Relaxed structures: Fm-3m Ag(100) on Pm-3m BaZrO3(100)

2 cells of Ag(100) on 1 of BaZrO3(100), with [010] along [010]; the film is strained by +2.7% and +2.7% in the plane and −3.8% along its normal. The learned potential PET-MAD placed the film on the substrate, for up to three pairs of terminations. DFT then relaxed up to 6 Å on each side of the interface, with the rest of the substrate held and the rest of the film rigid, and the same atoms of each slab alone.

The interface (Ag12Ba5O15Zr5), relaxed in r2SCAN+rVV10:
37
Lattice="4.1947 0 0 0 4.1947 0 0 0 44.8" pbc="T T F"
O 2.089 2.092 6.935
Ba 0.007 0.002 7.085
Zr 2.098 2.097 8.977
O 4.193 2.091 9.003
O 2.095 4.192 9.003
O 2.097 2.096 11.127
Ba 0 4.194 11.15
O 2.097 0 13.217
O 0 2.097 13.217
Zr 2.097 2.097 13.217
Ba 0 0 15.314
O 2.097 2.097 15.314
O 2.097 0 17.412
O 0 2.097 17.412
Zr 2.097 2.097 17.412
Ba 0 0 19.509
O 2.097 2.097 19.509
O 2.098 0 21.595
O 0 2.097 21.595
Zr 2.098 2.098 21.591
Ba 0.001 0.002 23.741
O 2.097 2.097 23.703
O 2.098 0 25.678
O 0 2.098 25.678
Zr 2.098 2.098 25.725
Ag 2.098 0.002 28.181
Ag 0.001 2.1 28.181
Ag 0.001 0.003 30.132
Ag 2.098 2.1 30.081
Ag 2.099 0.003 32.058
Ag 0.001 2.1 32.058
Ag 0.001 0.003 34.04
Ag 2.099 2.1 34.04
Ag 2.095 0.002 36.012
Ag 4.193 2.099 36.012
Ag 4.191 0.003 37.934
Ag 2.094 2.1 37.934

The strained slab of Fm-3m Ag(100) alone (Ag12), relaxed in r2SCAN+rVV10:
12
Lattice="4.1947 0 0 0 4.1947 0 0 0 23.04" pbc="T T F"
Ag 2.099 0.004 6.657
Ag 0.002 2.102 6.657
Ag 0.003 0.004 8.586
Ag 2.1 2.101 8.586
Ag 2.101 0.004 10.523
Ag 0.003 2.101 10.523
Ag 0.004 0.004 12.499
Ag 2.102 2.101 12.499
Ag 2.098 0.003 14.472
Ag 0.001 2.1 14.472
Ag 0 0.004 16.394
Ag 2.097 2.102 16.394

The interface (Ag12Ba5O15Zr5), relaxed in r2SCAN+rVV10:
37
Lattice="4.1947 0 0 0 4.1947 0 0 0 44.8" pbc="T T F"
O 0.002 2.095 6.77
Zr 2.095 2.093 6.798
O 2.101 4.192 6.771
Ba 4.193 4.192 8.705
O 2.1 2.096 8.781
O 0.001 2.095 10.891
Zr 2.095 2.096 10.9
O 2.1 4.194 10.893
Ba 0 0 12.976
O 2.097 2.097 12.976
O 2.097 0 15.073
O 0 2.097 15.073
Zr 2.097 2.097 15.073
Ba 0 0 17.17
O 2.097 2.097 17.17
O 2.097 0 19.268
O 0 2.097 19.268
Zr 2.097 2.097 19.268
Ba 4.193 0.003 21.333
O 2.099 2.096 21.356
O 2.098 0 23.448
O 0 2.098 23.448
Zr 2.095 2.099 23.486
Ba 4.188 0.005 25.378
O 2.105 2.094 25.544
Ag 2.104 2.099 28.036
Ag 0.012 4.194 28.485
Ag 2.109 0 30.243
Ag 0.011 2.097 30.243
Ag 0.011 0 32.184
Ag 2.108 2.097 32.179
Ag 2.109 0 34.163
Ag 0.011 2.097 34.163
Ag 2.105 2.096 36.136
Ag 0.008 4.193 36.136
Ag 2.104 0 38.058
Ag 0.007 2.098 38.058
